Relaxed surfaces of MnH4C2O6 (C2/c)

Miller indices refer to the conventional cell with roughly a = 11.8 Å, b = 5.7 Å, c = 9.6 Å, beta = 125.8°. A slab's termination, or an adsorbate's site, needn't be the most stable one. Unless it was free, the lattice is the bulk crystal's, which may come from another functional.

A (100) slab (16 C, 32 H, 8 Mn and 48 O atoms), relaxed in RPBE:
104
Lattice="11.3287 0 0 -5.6645 9.3664 0 0 0 23.8965" pbc="T T F"
H -1.557 2.672 6.628
H 4.105 2.672 6.628
H -4.129 7.354 6.632
H 1.541 7.355 6.634
O 3.439 2.309 7.233
O 9.104 2.31 7.232
O -3.46 6.993 7.235
O 2.208 6.994 7.239
H 3.744 1.388 7.446
H 9.408 1.389 7.446
H 7.566 6.071 7.449
H 1.905 6.072 7.452
O -0.594 4.584 8.263
O 1.66 4.557 8.254
O 5.07 4.584 8.264
O 7.324 4.557 8.253
O -1.675 9.24 8.251
O 3.989 9.242 8.254
O -5.086 9.27 8.265
O 0.579 9.271 8.266
C 0.523 4.14 8.644
C 6.187 4.14 8.644
C -0.538 8.825 8.644
C 5.126 8.826 8.644
Mn 3.37 3.587 9.193
Mn 9.034 3.588 9.192
Mn -3.385 8.273 9.192
Mn 2.279 8.275 9.196
C 0.533 2.976 9.698
C 6.198 2.976 9.698
C -0.549 7.661 9.698
C 5.116 7.661 9.698
O 1.666 2.524 10.041
O 7.331 2.524 10.041
O -1.682 7.207 10.039
O 3.983 7.208 10.041
O -0.585 2.577 10.14
O 5.079 2.576 10.14
O 0.57 7.265 10.143
O 6.235 7.263 10.141
H 2.027 1.028 10.967
H 7.691 1.03 10.969
H -2.036 5.712 10.96
H 3.629 5.712 10.961
O 2.477 0.159 11.069
O 8.14 0.16 11.072
O -2.482 4.842 11.068
O 3.183 4.841 11.069
H -0.557 1.748 11.929
H 5.108 1.748 11.93
H 0.552 6.433 11.927
H 6.218 6.431 11.925
H -2.276 4.507 11.967
H 3.389 4.507 11.968
H -3.385 9.189 11.969
H 2.279 9.19 11.972
O -0.351 1.414 12.827
O 5.315 1.414 12.828
O 0.356 6.097 12.827
O 6.021 6.095 12.825
H 4.868 0.543 12.937
H 10.532 0.543 12.935
H 0.806 5.227 12.93
H 6.47 5.226 12.928
O 3.418 3.678 13.757
O 9.081 3.679 13.756
O -3.402 8.357 13.754
O 2.262 8.359 13.755
O 1.166 3.732 13.855
O 6.83 3.731 13.855
O -1.151 8.415 13.858
O 4.513 8.414 13.855
C 2.299 3.28 14.199
C 7.963 3.28 14.199
C -2.284 7.961 14.198
C 3.381 7.961 14.198
Mn -0.538 2.669 14.704
Mn 5.127 2.667 14.705
Mn 0.553 7.349 14.704
Mn 6.217 7.347 14.701
C 2.309 2.115 15.253
C 7.974 2.116 15.253
C -2.294 6.797 15.253
C 3.37 6.796 15.252
O 1.172 1.698 15.643
O 3.426 1.672 15.633
O 6.837 1.698 15.643
O 9.091 1.672 15.632
O -3.411 6.351 15.63
O -1.157 6.382 15.646
O 2.253 6.352 15.631
O 4.508 6.38 15.643
H 0.927 0.183 16.445
H 6.595 0.184 16.448
H -0.911 4.868 16.451
H 4.753 4.867 16.45
O -0.607 3.946 16.664
O 5.057 3.945 16.664
O -5.04 8.628 16.657
O 0.628 8.629 16.661
H -1.273 3.584 17.268
H 4.389 3.584 17.268
H -4.373 8.267 17.262
H 1.296 8.268 17.264

A (100) slab with H added as an adsorbate (16 C, 33 H, 8 Mn and 48 O atoms, net moment 1 μB), relaxed in RPBE with the first 64 atoms held:
105
Lattice="5.6642 9.3664 0 -5.6645 9.3664 0 0 0 23.8965" pbc="T T F"
H -1.557 2.672 5.378
H -4.129 7.354 5.382
H 1.541 7.355 5.384
H -1.559 12.038 5.378
O -3.46 6.993 5.985
O 2.208 6.994 5.989
O -2.225 11.676 5.983
O 3.44 11.677 5.982
H 1.905 6.072 6.202
H -1.921 10.754 6.196
H 3.743 10.755 6.196
H 1.902 15.438 6.199
O -0.594 4.584 7.013
O 1.66 4.557 7.004
O -1.675 9.24 7.001
O 3.989 9.242 7.004
O -5.086 9.27 7.015
O 0.579 9.271 7.016
O -0.595 13.95 7.014
O 1.659 13.924 7.003
C 0.523 4.14 7.394
C -0.538 8.825 7.394
C 5.126 8.826 7.394
C 0.522 13.506 7.394
Mn -3.385 8.273 7.942
Mn 2.279 8.275 7.946
Mn -2.295 12.953 7.943
Mn 3.369 12.955 7.942
C 0.533 2.976 8.448
C -0.549 7.661 8.448
C 0.533 12.342 8.448
C -0.549 17.027 8.448
O -1.682 7.207 8.789
O 3.983 7.208 8.791
O -3.999 11.89 8.791
O 1.666 11.89 8.791
O -0.585 2.577 8.89
O 0.57 7.265 8.893
O -0.585 11.943 8.89
O 0.57 16.63 8.891
H -2.036 5.712 9.71
H -3.638 10.395 9.717
H 2.026 10.396 9.719
H -2.035 15.079 9.711
O -2.482 4.842 9.818
O -3.188 9.525 9.819
O 2.476 9.527 9.822
O -2.482 14.208 9.819
H -0.557 1.748 10.679
H -2.276 4.507 10.717
H 0.552 6.433 10.677
H -3.385 9.189 10.719
H 2.279 9.19 10.722
H -0.557 11.115 10.68
H -2.275 13.873 10.718
H 0.553 15.798 10.675
O -0.351 1.414 11.577
O 0.356 6.097 11.577
O -0.35 10.78 11.578
O 0.356 15.462 11.575
H 0.806 5.227 11.68
H -0.796 9.909 11.687
H 4.867 9.91 11.685
H 0.806 14.592 11.678
O -2.189 3.715 12.477
O -3.455 8.364 12.518
O 2.209 8.376 12.507
O 1.228 13.131 12.5
O -1.204 8.401 12.598
O 4.462 8.406 12.589
O -2.219 13.032 12.601
O 1.167 3.766 12.672
C -2.337 7.948 12.943
C 2.351 12.68 12.887
C 3.326 7.981 12.956
C -3.367 12.619 13.066
Mn -0.487 12.19 13.331
Mn -0.492 2.697 13.448
Mn 0.505 7.321 13.426
Mn 0.487 16.7 13.434
C 2.319 11.524 13.947
C -2.348 6.787 14.004
C -3.433 11.552 14.036
C 3.307 6.857 14.052
O 1.162 11.137 14.317
O 3.42 11.066 14.349
O -3.469 6.353 14.386
O -1.212 6.379 14.403
O -1.224 15.774 14.415
O 2.187 6.478 14.489
O -4.518 11.04 14.501
O -2.197 11.071 14.501
H -2.316 10.18 14.874
H 0.806 9.648 15.104
H -0.959 4.855 15.248
H -4.87 9.541 15.224
H -0.926 14.265 15.197
O 0.378 8.781 15.34
O -5.19 8.616 15.398
O -0.569 13.359 15.393
O -0.653 3.939 15.47
H -1.245 12.94 15.949
H -1.362 3.554 16.009
H 0.941 8.393 16.029
H -4.648 8.256 16.116

A (100) slab with CO added as an adsorbate (17 C, 32 H, 8 Mn and 49 O atoms), relaxed in r2SCAN with the first 52 atoms held:
106
Lattice="5.6642 9.3664 0 -5.6645 9.3664 0 0 0 23.9013" pbc="T T F"
H -1.521 2.87 5.854
H -4.145 7.552 5.854
H 1.522 7.553 5.853
H -1.519 12.237 5.856
O -3.501 7.212 6.48
O 2.165 7.213 6.482
O -2.164 11.896 6.481
O 3.499 11.896 6.481
H -3.791 6.293 6.709
H 1.874 6.294 6.71
H -1.873 10.977 6.709
H 3.79 10.977 6.71
O 1.633 4.794 7.389
O -0.604 4.85 7.436
O -5.062 9.533 7.435
O -1.634 9.476 7.386
O 0.603 9.532 7.435
O 4.03 9.477 7.388
O -0.604 14.216 7.435
O 1.632 14.159 7.387
C 0.502 4.384 7.771
C -0.504 9.066 7.77
C 5.16 9.067 7.771
C 0.502 13.75 7.77
Mn -3.345 8.495 8.279
Mn 2.32 8.495 8.28
Mn -2.322 13.178 8.28
Mn 3.343 13.178 8.28
C 0.512 3.176 8.752
C -0.514 7.859 8.752
C 0.512 12.543 8.752
C -0.514 17.226 8.752
O 1.632 2.726 9.088
O -0.606 2.751 9.138
O -1.634 7.409 9.087
O 0.604 7.435 9.139
O 4.031 7.409 9.088
O -0.606 12.118 9.138
O 1.632 12.092 9.088
O 0.604 16.801 9.137
O -2.508 5.063 10.036
H -2.002 5.894 9.952
O -3.157 9.745 10.036
O 2.507 9.746 10.037
H -3.664 10.576 9.953
H 2 10.577 9.953
O -2.508 14.429 10.037
H -2.002 15.26 9.952
H -0.555 1.629 10.518
H 0.554 6.314 10.519
H -0.555 10.996 10.519
H 0.555 15.679 10.518
H -2.279 4.626 10.883
H -3.386 9.31 10.883
H 2.28 9.31 10.884
H -2.282 13.995 10.885
O -0.323 1.194 11.365
O 0.324 5.882 11.368
H 4.836 9.728 11.448
O -0.325 10.563 11.367
O 0.327 15.245 11.366
H 0.825 5.048 11.455
H -0.829 9.73 11.453
H 0.831 14.413 11.451
O 1.19 3.533 12.326
O -3.434 8.191 12.268
O -1.196 8.22 12.318
O 2.233 8.188 12.265
O 4.47 8.211 12.313
O -2.236 12.874 12.269
O 1.193 12.903 12.325
O 3.43 12.865 12.263
C -2.315 7.768 12.654
C 3.35 7.762 12.65
C -3.353 12.448 12.657
C 2.313 12.444 12.653
Mn -0.52 2.433 13.132
Mn 0.517 7.134 13.124
Mn -0.519 11.812 13.122
Mn 0.516 16.495 13.122
C -2.321 6.561 13.636
C 3.34 6.555 13.632
C -3.34 11.238 13.635
C 2.319 11.231 13.628
O 3.423 10.75 13.949
O -3.428 6.093 13.972
O 2.233 6.092 13.97
O -1.191 6.154 14.018
O -4.468 10.822 14.015
O -2.231 10.776 13.971
O 1.188 10.831 14.018
O -1.194 15.509 14.012
H -0.935 4.631 14.678
H -4.717 9.326 14.7
H 0.957 9.332 14.697
H -0.968 14.012 14.694
O -0.709 3.702 14.923
O -5.016 8.409 14.922
O 0.676 8.41 14.927
O -0.682 13.092 14.929
H -1.439 3.415 15.484
H 1.329 8.074 15.546
H -1.346 12.751 15.535
H -4.403 8.072 15.581
C 2.212 13.613 16.509
O 1.528 14.335 17.036

A (100) slab (16 C, 32 H, 8 Mn and 48 O atoms), relaxed in r2SCAN with the first 52 atoms held:
104
Lattice="5.6642 9.3664 0 -5.6645 9.3664 0 0 0 23.9013" pbc="T T F"
H -1.521 2.87 5.854
H -4.145 7.552 5.854
H 1.522 7.553 5.853
H -1.519 12.237 5.856
O -3.501 7.212 6.48
O 2.165 7.213 6.482
O -2.164 11.896 6.481
O 3.499 11.896 6.481
H -3.791 6.293 6.709
H 1.874 6.294 6.71
H -1.873 10.977 6.709
H 3.79 10.977 6.71
O 1.633 4.794 7.389
O -0.604 4.85 7.436
O -5.062 9.533 7.435
O -1.634 9.476 7.386
O 0.603 9.532 7.435
O 4.03 9.477 7.388
O -0.604 14.216 7.435
O 1.632 14.159 7.387
C 0.502 4.384 7.771
C -0.504 9.066 7.77
C 5.16 9.067 7.771
C 0.502 13.75 7.77
Mn -3.345 8.495 8.279
Mn 2.32 8.495 8.28
Mn -2.322 13.178 8.28
Mn 3.343 13.178 8.28
C 0.512 3.176 8.752
C -0.514 7.859 8.752
C 0.512 12.543 8.752
C -0.514 17.226 8.752
O 1.632 2.726 9.088
O -0.606 2.751 9.138
O -1.634 7.409 9.087
O 0.604 7.435 9.139
O 4.031 7.409 9.088
O -0.606 12.118 9.138
O 1.632 12.092 9.088
O 0.604 16.801 9.137
O -2.508 5.063 10.036
H -2.002 5.894 9.952
O -3.157 9.745 10.036
O 2.507 9.746 10.037
H -3.664 10.576 9.953
H 2 10.577 9.953
O -2.508 14.429 10.037
H -2.002 15.26 9.952
H -0.555 1.629 10.518
H 0.554 6.314 10.519
H -0.555 10.996 10.519
H 0.555 15.679 10.518
H -2.278 4.627 10.883
H -3.384 9.31 10.883
H 2.28 9.31 10.885
H -2.28 13.995 10.885
O -0.327 1.197 11.367
O 0.325 5.88 11.368
O -0.327 10.564 11.368
O 0.328 15.246 11.367
H 0.828 5.047 11.453
H -0.83 9.731 11.454
H 4.834 9.73 11.453
H 0.832 14.413 11.451
O 1.197 3.534 12.319
O -3.431 8.192 12.269
O -1.194 8.218 12.319
O 2.234 8.19 12.266
O 4.471 8.217 12.319
O -2.23 12.877 12.269
O 1.198 12.9 12.317
O 3.436 12.873 12.266
C -2.314 7.767 12.656
C 3.351 7.766 12.654
C 2.318 12.449 12.652
C -3.348 12.451 12.654
Mn -0.512 2.446 13.127
Mn 0.518 7.131 13.124
Mn -0.513 11.816 13.126
Mn 0.518 16.495 13.126
C -2.322 6.559 13.635
C 3.342 6.559 13.636
C -3.337 11.242 13.635
C 2.328 11.244 13.637
O -3.429 6.092 13.971
O -1.193 6.147 14.017
O 2.235 6.093 13.971
O -4.467 10.831 14.016
O -2.23 10.778 13.971
O 1.198 10.835 14.02
O 3.434 10.779 13.973
O -1.193 15.516 14.019
H -0.958 4.647 14.699
H -4.71 9.331 14.697
H 0.961 9.334 14.697
H -0.957 14.015 14.7
O -0.674 3.727 14.928
O -5.001 8.413 14.926
O 0.673 8.414 14.924
O -0.67 13.096 14.928
H 1.319 8.073 15.549
H -1.32 12.756 15.55
H -1.321 3.387 15.552
H -4.36 8.076 15.559

A (100) slab (16 C, 32 H, 8 Mn and 48 O atoms), relaxed in HSE06+D4 with the first 52 atoms held:
104
Lattice="5.6642 9.3664 0 -5.6645 9.3664 0 0 0 23.9013" pbc="T T F"
H -1.521 2.87 5.854
H -4.145 7.552 5.854
H 1.522 7.553 5.853
H -1.519 12.237 5.856
O -3.501 7.212 6.48
O 2.165 7.213 6.482
O -2.164 11.896 6.481
O 3.499 11.896 6.481
H -3.791 6.293 6.709
H 1.874 6.294 6.71
H -1.873 10.977 6.709
H 3.79 10.977 6.71
O 1.633 4.794 7.389
O -0.604 4.85 7.436
O -5.062 9.533 7.435
O -1.634 9.476 7.386
O 0.603 9.532 7.435
O 4.03 9.477 7.388
O -0.604 14.216 7.435
O 1.632 14.159 7.387
C 0.502 4.384 7.771
C -0.504 9.066 7.77
C 5.16 9.067 7.771
C 0.502 13.75 7.77
Mn -3.345 8.495 8.279
Mn 2.32 8.495 8.28
Mn -2.322 13.178 8.28
Mn 3.343 13.178 8.28
C 0.512 3.176 8.752
C -0.514 7.859 8.752
C 0.512 12.543 8.752
C -0.514 17.226 8.752
O 1.632 2.726 9.088
O -0.606 2.751 9.138
O -1.634 7.409 9.087
O 0.604 7.435 9.139
O 4.031 7.409 9.088
O -0.606 12.118 9.138
O 1.632 12.092 9.088
O 0.604 16.801 9.137
O -2.508 5.063 10.036
H -2.002 5.894 9.952
O -3.157 9.745 10.036
O 2.507 9.746 10.037
H -3.664 10.576 9.953
H 2 10.577 9.953
O -2.508 14.429 10.037
H -2.002 15.26 9.952
H -0.555 1.629 10.518
H 0.554 6.314 10.519
H -0.555 10.996 10.519
H 0.555 15.679 10.518
H -2.283 4.628 10.881
H -3.38 9.31 10.88
H 2.283 9.311 10.882
H -2.283 13.995 10.882
O -0.332 1.201 11.366
O 0.333 5.885 11.367
O -0.333 10.568 11.367
O 0.333 15.251 11.366
H 0.831 5.053 11.453
H -0.83 9.735 11.454
H 4.834 9.735 11.453
H 0.831 14.419 11.452
O 1.202 3.545 12.307
O -3.425 8.2 12.255
O -1.201 8.228 12.308
O 2.239 8.2 12.256
O 4.463 8.228 12.307
O -2.239 12.884 12.255
O 1.202 12.911 12.307
O 3.426 12.884 12.255
C -2.314 7.78 12.642
C 3.35 7.78 12.642
C -3.349 12.464 12.642
C 2.315 12.464 12.641
Mn -0.515 2.466 13.114
Mn 0.516 7.149 13.116
Mn -0.515 11.832 13.115
Mn 0.516 16.515 13.114
C -2.324 6.582 13.63
C 3.341 6.582 13.63
C -3.34 11.265 13.629
C 2.325 11.265 13.629
O -3.425 6.124 13.967
O 2.24 6.124 13.968
O -1.201 6.173 14.01
O -2.239 10.807 13.967
O 3.426 10.807 13.967
O -4.463 10.856 14.008
O 1.202 10.856 14.009
O -1.201 15.538 14.008
H -0.952 4.678 14.688
H -4.713 9.362 14.687
H 0.952 9.362 14.688
H -0.951 14.045 14.688
O -0.663 3.762 14.913
O -5.001 8.445 14.912
O 0.664 8.445 14.914
O -0.663 13.128 14.913
H -1.294 3.426 15.551
H -4.371 8.11 15.552
H 1.295 8.11 15.552
H -1.294 12.793 15.552

A (100) slab with CO added as an adsorbate (17 C, 32 H, 8 Mn and 49 O atoms), relaxed in HSE06+D4 with the first 52 atoms held:
106
Lattice="5.6642 9.3664 0 -5.6645 9.3664 0 0 0 23.9013" pbc="T T F"
H -1.521 2.87 5.854
H -4.145 7.552 5.854
H 1.522 7.553 5.853
H -1.519 12.237 5.856
O -3.501 7.212 6.48
O 2.165 7.213 6.482
O -2.164 11.896 6.481
O 3.499 11.896 6.481
H -3.791 6.293 6.709
H 1.874 6.294 6.71
H -1.873 10.977 6.709
H 3.79 10.977 6.71
O 1.633 4.794 7.389
O -0.604 4.85 7.436
O -5.062 9.533 7.435
O -1.634 9.476 7.386
O 0.603 9.532 7.435
O 4.03 9.477 7.388
O -0.604 14.216 7.435
O 1.632 14.159 7.387
C 0.502 4.384 7.771
C -0.504 9.066 7.77
C 5.16 9.067 7.771
C 0.502 13.75 7.77
Mn -3.345 8.495 8.279
Mn 2.32 8.495 8.28
Mn -2.322 13.178 8.28
Mn 3.343 13.178 8.28
C 0.512 3.176 8.752
C -0.514 7.859 8.752
C 0.512 12.543 8.752
C -0.514 17.226 8.752
O 1.632 2.726 9.088
O -0.606 2.751 9.138
O -1.634 7.409 9.087
O 0.604 7.435 9.139
O 4.031 7.409 9.088
O -0.606 12.118 9.138
O 1.632 12.092 9.088
O 0.604 16.801 9.137
O -2.508 5.063 10.036
H -2.002 5.894 9.952
O -3.157 9.745 10.036
O 2.507 9.746 10.037
H -3.664 10.576 9.953
H 2 10.577 9.953
O -2.508 14.429 10.037
H -2.002 15.26 9.952
H -0.555 1.629 10.518
H 0.554 6.314 10.519
H -0.555 10.996 10.519
H 0.555 15.679 10.518
H -2.287 4.626 10.881
H -3.379 9.309 10.88
H 2.287 9.309 10.882
H -2.289 13.994 10.882
O -0.337 1.197 11.365
O 0.338 5.887 11.369
H 4.832 9.73 11.449
O -0.336 10.566 11.367
O 0.339 15.25 11.367
H 0.828 5.05 11.456
H -0.831 9.732 11.454
H 0.833 14.416 11.454
O 1.194 3.536 12.316
O -3.425 8.197 12.259
O -1.201 8.227 12.308
O 2.243 8.195 12.257
O 4.467 8.217 12.306
O -2.247 12.878 12.258
O 1.195 12.911 12.321
O 3.419 12.873 12.258
C -2.314 7.779 12.644
C 3.353 7.773 12.644
C -3.356 12.456 12.647
C 2.309 12.457 12.648
Mn -0.521 2.444 13.122
Mn 0.519 7.149 13.114
Mn -0.521 11.826 13.112
Mn 0.517 16.507 13.114
C -2.319 6.577 13.63
C 3.341 6.57 13.63
C 2.316 11.247 13.626
C -3.342 11.25 13.63
O 3.415 10.775 13.948
O -3.421 6.12 13.97
O 2.239 6.118 13.971
O -1.196 6.168 14.004
O -4.463 10.833 14.004
O -2.238 10.799 13.969
O 1.191 10.847 14.012
O -1.201 15.521 14.003
H -0.919 4.654 14.662
H -4.724 9.346 14.694
H 0.944 9.355 14.693
H -0.967 14.032 14.686
O -0.695 3.73 14.915
O -5.025 8.433 14.915
O 0.662 8.436 14.919
O -0.679 13.116 14.919
H -1.41 3.457 15.497
H -1.323 12.776 15.542
H -4.428 8.098 15.586
H 1.299 8.102 15.553
C 2.25 13.678 16.524
O 1.526 14.369 17.03
